Relaxed structures from a DFT study of these cases:
- the reaction Cu* + Cl* + Hhfac(g) → Cu(hfac)* + HCl(g) at a top Cu atom (originally bonded to 4 Cl) on CuCl2(001)
- the reaction Cu* + 2 Cl* → Cu vacancy + CuCl2(g) at a top Cu atom (originally bonded to 4 Cl) on CuCl2(001)
- the reaction Cu(hfac)* + Cl* → Cu vacancy + CuCl(hfac)(g) at a top Cu atom (originally bonded to 4 Cl) on CuCl2(001)
- the etch reaction CuCl2(s) + Hhfac(g) → CuCl(hfac)(g) + HCl(g) of bulk CuCl2 (C2/m)
- the reaction Cu* + 2 Cl* + Hhfac(g) → Cu vacancy + CuCl(hfac)(g) + HCl(g) at a top Cu atom (originally bonded to 4 Cl) on CuCl2(001)
- a top Cu atom (originally bonded to 4 Cl) carrying 1 hfac (the surface has 1 Cl fewer) on CuCl2(001)

They can include metastable forms and reference structures, such as a clean host or a free molecule. Learned potentials proposed many of the starting structures, and made any amorphous part.

A slab (C5Cl59Cu30F6HO2, net moment 30 μB), relaxed in r2SCAN+rVV10 with the first 30 atoms held:
103
Lattice="13.0369 0 0 -2.5868 12.7777 0 0 0 27.5" pbc="T T F"
Cl 9.778 0.508 6
Cl 6.129 1.36 6
Cl 2.48 2.212 6.001
Cl 11.868 3.064 6
Cl 8.219 3.916 6
Cl 4.57 4.767 6.001
Cl 0.921 5.619 6
Cl 10.309 6.471 6
Cl 6.66 7.323 6.001
Cl 3.011 8.175 6
Cl -0.638 9.027 6
Cl 8.75 9.879 6
Cl 5.101 10.73 6
Cl 1.452 11.582 6
Cl -2.197 12.434 6.001
Cu 4.473 0.582 7.36
Cu 0.824 1.434 7.36
Cu 10.212 2.286 7.36
Cu 6.563 3.138 7.36
Cu 2.914 3.989 7.36
Cu -0.735 4.841 7.36
Cu 8.653 5.693 7.36
Cu 5.004 6.545 7.36
Cu 1.355 7.397 7.36
Cu 10.743 8.249 7.36
Cu 7.094 9.1 7.36
Cu 3.445 9.952 7.36
Cu -0.204 10.804 7.36
Cu 9.184 11.656 7.36
Cu 5.535 12.508 7.36
Cl 12.208 0.656 8.721
Cl 8.556 1.508 8.719
Cl 4.904 2.362 8.719
Cl 1.266 3.209 8.726
Cl 10.649 4.06 8.72
Cl 6.992 4.916 8.718
Cl 3.355 5.762 8.727
Cl -0.3 6.615 8.718
Cl 9.088 7.469 8.716
Cl 5.442 8.315 8.724
Cl 1.784 9.176 8.713
Cl -1.861 10.028 8.716
Cl 7.528 10.878 8.716
Cl 3.875 11.736 8.712
Cl 0.227 12.585 8.716
Cl 4.824 0.273 11.703
Cl 10.592 1.957 11.748
Cl 6.935 2.829 11.696
Cl -0.329 4.487 11.748
Cl 9.044 5.383 11.674
Cl 1.724 7.064 11.712
Cl 11.169 7.926 11.721
Cl 3.733 9.709 11.65
Cl 0.151 10.511 11.721
Cl 1.191 1.136 11.788
Cl 7.564 8.685 11.837
Cl 9.553 11.3 11.776
Cl 5.943 12.143 11.752
Cl 3.299 3.726 11.87
Cu 9.315 7.307 12.913
Cu 2.135 8.88 13.015
Cu 12.562 0.291 13.124
Cu 8.973 1.127 13.116
Cu 5.319 2 13.071
Cu 11.026 3.741 13.094
Cu 7.521 4.515 13.095
Cu 0.051 6.322 13.057
Cu -1.502 9.726 13.074
Cu 4.271 11.364 13.084
Cu 0.608 12.266 13.094
Cu 1.559 2.906 13.165
Cu 7.88 10.441 13.156
Cu 3.823 5.18 13.46
Cl 4.362 7.232 13.962
Cl 7.239 0.428 14.418
Cl 9.326 2.97 14.437
Cl 5.682 3.906 14.353
Cl 11.476 5.5 14.444
Cl 0.537 8.072 14.432
Cl 9.913 8.916 14.446
Cl 2.589 10.62 14.429
Cl 3.674 1.263 14.46
Cl -0.067 2.069 14.507
Cl 7.93 6.268 14.461
Cl -1.039 11.487 14.462
Cl 8.298 12.299 14.459
Cl 1.956 4.649 14.603
Cl 6.141 9.883 14.59
Cu 5.99 7.798 15.501
O 5.43 6.272 16.521
O 7.314 8.309 16.79
F 4.365 4.143 17.507
C 6.068 5.803 17.498
F 6.424 3.478 17.642
C 7.7 7.571 17.736
F 9.991 8.097 17.685
C 5.558 4.44 18.008
C 7.177 6.347 18.138
C 8.917 8.145 18.482
F 8.7 9.416 18.821
H 7.617 5.826 18.973
F 5.476 4.428 19.345
F 9.196 7.455 19.596

A slab (C5Cl59Cu30F6HO2, net moment 30 μB), relaxed in r2SCAN+rVV10 with the first 30 atoms held:
103
Lattice="13.0369 0 0 -2.5868 12.7777 0 0 0 27.5" pbc="T T F"
Cl 9.778 0.508 6
Cl 6.129 1.36 6
Cl 2.48 2.212 6.001
Cl 11.868 3.064 6
Cl 8.219 3.916 6
Cl 4.57 4.767 6.001
Cl 0.921 5.619 6
Cl 10.309 6.471 6
Cl 6.66 7.323 6.001
Cl 3.011 8.175 6
Cl -0.638 9.027 6
Cl 8.75 9.879 6
Cl 5.101 10.73 6
Cl 1.452 11.582 6
Cl -2.197 12.434 6.001
Cu 4.473 0.582 7.36
Cu 0.824 1.434 7.36
Cu 10.212 2.286 7.36
Cu 6.563 3.138 7.36
Cu 2.914 3.989 7.36
Cu -0.735 4.841 7.36
Cu 8.653 5.693 7.36
Cu 5.004 6.545 7.36
Cu 1.355 7.397 7.36
Cu 10.743 8.249 7.36
Cu 7.094 9.1 7.36
Cu 3.445 9.952 7.36
Cu -0.204 10.804 7.36
Cu 9.184 11.656 7.36
Cu 5.535 12.508 7.36
Cl 12.206 0.657 8.719
Cl 8.554 1.51 8.718
Cl 4.906 2.36 8.718
Cl 1.261 3.211 8.721
Cl 10.645 4.064 8.719
Cl 6.99 4.917 8.719
Cl 3.355 5.762 8.726
Cl -0.297 6.615 8.72
Cl 9.09 7.468 8.719
Cl 5.443 8.315 8.725
Cl 1.786 9.174 8.714
Cl -1.86 10.027 8.717
Cl 7.528 10.877 8.718
Cl 3.875 11.736 8.711
Cl 0.227 12.584 8.717
Cl 4.822 0.264 11.706
Cl 10.58 1.991 11.736
Cl 6.906 2.865 11.718
Cl 3.281 3.63 11.735
Cl -0.335 4.501 11.737
Cl 8.931 5.453 11.735
Cl 1.797 7.026 11.733
Cl 3.748 9.715 11.65
Cl 0.171 10.475 11.728
Cl 5.929 12.191 11.728
Cl 1.182 1.102 11.759
Cl 11.203 7.889 11.752
Cl 9.556 11.297 11.775
Cl 7.563 8.688 11.854
Cu 9.261 7.364 12.923
Cu 2.171 8.873 13.023
Cu 12.566 0.303 13.111
Cu 8.963 1.163 13.105
Cu 5.326 1.964 13.102
Cu 1.587 2.874 13.117
Cu 11.039 3.749 13.101
Cu 0.076 6.316 13.061
Cu -1.492 9.706 13.078
Cu 7.849 10.511 13.127
Cu 4.349 11.32 13.131
Cu 0.623 12.232 13.095
Cu 7.436 4.541 13.16
Cu 3.792 5.188 13.185
Cl 4.651 7.104 13.659
Cl 7.238 0.454 14.414
Cl 9.321 3.004 14.431
Cl 5.651 3.848 14.403
Cl 11.482 5.512 14.444
Cl 0.596 8.042 14.445
Cl 9.9 8.916 14.446
Cl 2.623 10.604 14.441
Cl 8.304 12.358 14.448
Cl 3.652 1.231 14.458
Cl -0.045 2.093 14.481
Cl 2.05 4.63 14.515
Cl 6.148 9.979 14.521
Cl -1.032 11.46 14.462
Cl 7.862 6.267 14.603
Cu 6.065 7.572 15.387
O 4.523 7.841 16.516
O 7.283 8.122 16.748
F 2.229 8.963 17.304
C 4.549 8.553 17.553
F 8.891 10.16 17.631
C 6.941 8.847 17.721
C 3.167 8.711 18.214
C 5.656 9.134 18.167
C 8.151 9.43 18.471
F 2.85 7.567 18.84
F 8.91 8.442 18.954
H 5.52 9.758 19.033
F 3.153 9.696 19.119
F 7.784 10.212 19.493

A slab (C5Cl59Cu30F6HO2, net moment 30 μB), relaxed in r2SCAN+rVV10 with the first 30 atoms held:
103
Lattice="13.0369 0 0 -2.5868 12.7777 0 0 0 27.5" pbc="T T F"
Cl 9.778 0.508 6
Cl 6.129 1.36 6
Cl 2.48 2.212 6.001
Cl 11.868 3.064 6
Cl 8.219 3.916 6
Cl 4.57 4.767 6.001
Cl 0.921 5.619 6
Cl 10.309 6.471 6
Cl 6.66 7.323 6.001
Cl 3.011 8.175 6
Cl -0.638 9.027 6
Cl 8.75 9.879 6
Cl 5.101 10.73 6
Cl 1.452 11.582 6
Cl -2.197 12.434 6.001
Cu 4.473 0.582 7.36
Cu 0.824 1.434 7.36
Cu 10.212 2.286 7.36
Cu 6.563 3.138 7.36
Cu 2.914 3.989 7.36
Cu -0.735 4.841 7.36
Cu 8.653 5.693 7.36
Cu 5.004 6.545 7.36
Cu 1.355 7.397 7.36
Cu 10.743 8.249 7.36
Cu 7.094 9.1 7.36
Cu 3.445 9.952 7.36
Cu -0.204 10.804 7.36
Cu 9.184 11.656 7.36
Cu 5.535 12.508 7.36
Cl 12.203 0.661 8.717
Cl 8.547 1.514 8.719
Cl 4.906 2.361 8.723
Cl 1.263 3.211 8.724
Cl 10.65 4.059 8.717
Cl 6.992 4.919 8.72
Cl 3.346 5.764 8.722
Cl -0.297 6.614 8.721
Cl 9.086 7.471 8.709
Cl 5.444 8.314 8.725
Cl 1.792 9.17 8.722
Cl -1.862 10.03 8.714
Cl 7.521 10.887 8.708
Cl 3.882 11.726 8.717
Cl 0.228 12.586 8.715
Cl 9.184 5.404 11.64
Cl 7.7 8.763 11.647
Cl 4.951 0.12 11.664
Cl 11.238 7.954 11.69
Cl 0.197 10.5 11.705
Cl 9.6 11.349 11.736
Cl 1.158 1.157 11.763
Cl 10.528 1.981 11.774
Cl 6.751 3.034 11.847
Cl 3.279 3.67 11.844
Cl -0.362 4.494 11.806
Cl 1.732 7.025 11.799
Cl 3.826 9.6 11.833
Cl 5.951 12.134 11.815
Cl 5.218 6.21 11.854
Cu 7.086 5.192 12.404
Cu 4.887 2.157 12.63
Cu 9.344 7.392 12.812
Cu 12.562 0.31 13.122
Cu 10.952 3.754 13.141
Cu -0.01 6.332 13.117
Cu -1.426 9.73 13.082
Cu 7.945 10.453 13.075
Cu 0.712 12.21 13.088
Cu 8.956 1.136 13.19
Cu 1.512 2.897 13.16
Cu 3.519 5.566 13.178
Cu 2.24 8.792 13.217
Cu 4.299 11.352 13.183
Cl 7.718 6.462 14.221
Cl 3.69 1.346 14.318
Cl 9.946 8.926 14.414
Cl -0.988 11.523 14.437
Cl 7.281 0.382 14.501
Cl -0.097 2.073 14.521
Cl 9.307 2.969 14.485
Cl 11.405 5.529 14.485
Cl 0.441 8.113 14.467
Cl 6.336 9.732 14.545
Cl 2.575 10.652 14.516
Cl 8.33 12.271 14.451
Cl 1.993 4.606 14.562
Cl 3.827 7.235 14.625
Cu 6.181 7.684 15.523
O 6.058 5.986 16.414
F 4.761 3.599 16.547
O 5.408 8.596 17.045
C 5.276 5.744 17.371
C 5.155 4.238 17.658
C 4.721 8.021 17.927
F 6.341 3.743 18.024
C 4.567 6.653 18.144
F 3.044 9.657 18.113
F 4.272 3.973 18.625
C 3.968 9.011 18.834
H 3.928 6.303 18.937
F 4.812 9.911 19.342
F 3.35 8.396 19.849

A slab (C5Cl59Cu30F6HO2, net moment 30 μB), relaxed in r2SCAN+rVV10 with the first 30 atoms held:
103
Lattice="13.0369 0 0 -2.5868 12.7777 0 0 0 27.5" pbc="T T F"
Cl 9.778 0.508 6
Cl 6.129 1.36 6
Cl 2.48 2.212 6.001
Cl 11.868 3.064 6
Cl 8.219 3.916 6
Cl 4.57 4.767 6.001
Cl 0.921 5.619 6
Cl 10.309 6.471 6
Cl 6.66 7.323 6.001
Cl 3.011 8.175 6
Cl -0.638 9.027 6
Cl 8.75 9.879 6
Cl 5.101 10.73 6
Cl 1.452 11.582 6
Cl -2.197 12.434 6.001
Cu 4.473 0.582 7.36
Cu 0.824 1.434 7.36
Cu 10.212 2.286 7.36
Cu 6.563 3.138 7.36
Cu 2.914 3.989 7.36
Cu -0.735 4.841 7.36
Cu 8.653 5.693 7.36
Cu 5.004 6.545 7.36
Cu 1.355 7.397 7.36
Cu 10.743 8.249 7.36
Cu 7.094 9.1 7.36
Cu 3.445 9.952 7.36
Cu -0.204 10.804 7.36
Cu 9.184 11.656 7.36
Cu 5.535 12.508 7.36
Cl 12.208 0.658 8.721
Cl 8.553 1.513 8.717
Cl 4.905 2.36 8.723
Cl 1.268 3.207 8.726
Cl 10.649 4.061 8.721
Cl 6.994 4.916 8.722
Cl 3.356 5.761 8.73
Cl -0.3 6.614 8.718
Cl 9.094 7.463 8.716
Cl 5.442 8.318 8.724
Cl 1.779 9.178 8.709
Cl -1.86 10.026 8.717
Cl 7.526 10.881 8.714
Cl 3.869 11.739 8.708
Cl 0.227 12.583 8.718
Cl 3.675 9.701 11.598
Cl 4.798 0.293 11.745
Cl 10.602 1.938 11.708
Cl 1.692 7.069 11.713
Cl 7.708 8.632 11.708
Cl 0.148 10.495 11.735
Cl 9.626 11.303 11.698
Cl 5.914 12.149 11.659
Cl 1.265 1.167 11.8
Cl 6.892 2.84 11.767
Cl -0.313 4.461 11.75
Cl 8.987 5.356 11.751
Cl 11.197 7.869 11.758
Cl 3.389 3.876 12.163
Cl 5.049 6.763 12.94
Cu 9.315 7.253 12.97
Cu 2.07 8.899 12.969
Cu 7.903 10.43 12.983
Cu 4.275 11.33 13.031
Cu 12.589 0.28 13.071
Cu 8.991 1.086 13.072
Cu 11.055 3.693 13.089
Cu 0.032 6.313 13.05
Cu -1.507 9.692 13.081
Cu 0.584 12.257 13.115
Cu 5.323 1.967 13.171
Cu 1.593 2.912 13.227
Cu 7.508 4.461 13.22
Cu 3.838 5.218 14.002
Cl 6.098 9.797 14.28
Cl 7.299 0.335 14.403
Cl 9.399 2.879 14.444
Cl 11.479 5.461 14.447
Cl 9.89 8.892 14.448
Cl 2.615 10.571 14.419
Cl 8.294 12.235 14.359
Cl 3.667 1.198 14.539
Cl -0.077 2.016 14.493
Cl 0.559 8.039 14.458
Cl -1.059 11.451 14.472
Cl 5.894 3.643 14.636
Cl 7.995 6.189 14.623
Cl 1.839 4.606 14.737
Cu 5.836 7.593 14.871
O 4.589 6.242 15.773
O 6.635 8.128 16.524
F 3.762 3.778 16.871
C 4.702 5.954 17.02
F 2.477 5.406 17.534
C 3.718 4.91 17.578
C 6.462 7.556 17.618
C 5.578 6.514 17.926
F 8.232 8.955 18.364
C 7.311 8.104 18.785
F 3.987 4.6 18.85
H 5.557 6.159 18.943
F 7.916 7.094 19.429
F 6.511 8.73 19.664

A slab (C5Cl59Cu30F6HO2, net moment 30 μB), relaxed in r2SCAN+rVV10 with the first 30 atoms held:
103
Lattice="13.0369 0 0 -2.5868 12.7777 0 0 0 27.5" pbc="T T F"
Cl 9.778 0.508 6
Cl 6.129 1.36 6
Cl 2.48 2.212 6.001
Cl 11.868 3.064 6
Cl 8.219 3.916 6
Cl 4.57 4.767 6.001
Cl 0.921 5.619 6
Cl 10.309 6.471 6
Cl 6.66 7.323 6.001
Cl 3.011 8.175 6
Cl -0.638 9.027 6
Cl 8.75 9.879 6
Cl 5.101 10.73 6
Cl 1.452 11.582 6
Cl -2.197 12.434 6.001
Cu 4.473 0.582 7.36
Cu 0.824 1.434 7.36
Cu 10.212 2.286 7.36
Cu 6.563 3.138 7.36
Cu 2.914 3.989 7.36
Cu -0.735 4.841 7.36
Cu 8.653 5.693 7.36
Cu 5.004 6.545 7.36
Cu 1.355 7.397 7.36
Cu 10.743 8.249 7.36
Cu 7.094 9.1 7.36
Cu 3.445 9.952 7.36
Cu -0.204 10.804 7.36
Cu 9.184 11.656 7.36
Cu 5.535 12.508 7.36
Cl 12.208 0.656 8.721
Cl 8.556 1.507 8.719
Cl 4.904 2.361 8.719
Cl 1.267 3.208 8.726
Cl 10.649 4.06 8.72
Cl 6.991 4.917 8.719
Cl 3.354 5.762 8.726
Cl -0.299 6.614 8.719
Cl 9.088 7.469 8.716
Cl 5.442 8.315 8.723
Cl 1.784 9.176 8.713
Cl -1.861 10.029 8.716
Cl 7.528 10.878 8.716
Cl 3.876 11.736 8.713
Cl 0.227 12.585 8.716
Cl 4.823 0.277 11.709
Cl 6.929 2.836 11.704
Cl 9.038 5.384 11.682
Cl 1.733 7.062 11.723
Cl 11.172 7.927 11.723
Cl 3.734 9.711 11.663
Cl 0.148 10.516 11.729
Cl 1.188 1.138 11.793
Cl 10.587 1.96 11.753
Cl -0.332 4.489 11.751
Cl 7.563 8.686 11.835
Cl 9.549 11.302 11.777
Cl 5.938 12.149 11.76
Cl 3.297 3.731 11.88
Cu 9.316 7.311 12.916
Cu 2.136 8.881 13.026
Cu 12.557 0.291 13.126
Cu 8.968 1.134 13.125
Cu 5.311 2.006 13.077
Cu 11.021 3.745 13.096
Cu 7.516 4.521 13.104
Cu 0.051 6.325 13.061
Cu -1.504 9.724 13.079
Cu 4.269 11.369 13.095
Cu 0.607 12.271 13.099
Cu 1.553 2.909 13.169
Cu 7.875 10.441 13.155
Cu 3.816 5.186 13.473
Cl 4.339 7.235 14.01
Cl 7.234 0.434 14.427
Cl 9.322 2.978 14.444
Cl 5.676 3.913 14.359
Cl 11.472 5.504 14.444
Cl 0.53 8.077 14.438
Cl 2.584 10.625 14.436
Cl 3.669 1.267 14.468
Cl -0.074 2.069 14.509
Cl 7.928 6.275 14.466
Cl 9.911 8.92 14.452
Cl -1.041 11.488 14.465
Cl 8.296 12.297 14.462
Cl 1.944 4.651 14.609
Cl 6.133 9.886 14.587
Cu 5.999 7.803 15.515
O 5.48 6.264 16.539
O 7.314 8.348 16.8
C 6.125 5.819 17.524
F 6.501 3.496 17.57
F 4.434 4.149 17.592
F 9.927 8.412 17.733
C 7.703 7.635 17.763
C 5.656 4.439 18.024
C 7.211 6.4 18.17
C 8.871 8.27 18.538
H 7.655 5.901 19.017
F 8.517 9.478 18.986
F 5.661 4.381 19.363
F 9.244 7.528 19.588

A molecule (C5ClCuF6HO2, net moment 1 μB), relaxed in r2SCAN+rVV10:
16
C5ClCuF6HO2
Cu 0.28 2.369 0.889
Cl 0.494 4.278 1.632
O -0.722 0.906 1.492
C -0.75 -0.218 0.921
C -1.655 -1.231 1.642
F -1.216 -1.422 2.89
F -2.905 -0.763 1.701
F -1.68 -2.416 1.022
C -0.077 -0.604 -0.234
C 0.752 0.291 -0.904
C 1.494 -0.17 -2.17
F 1.192 0.633 -3.194
F 1.175 -1.423 -2.512
F 2.813 -0.115 -1.964
O 1 1.49 -0.599
H -0.196 -1.605 -0.612
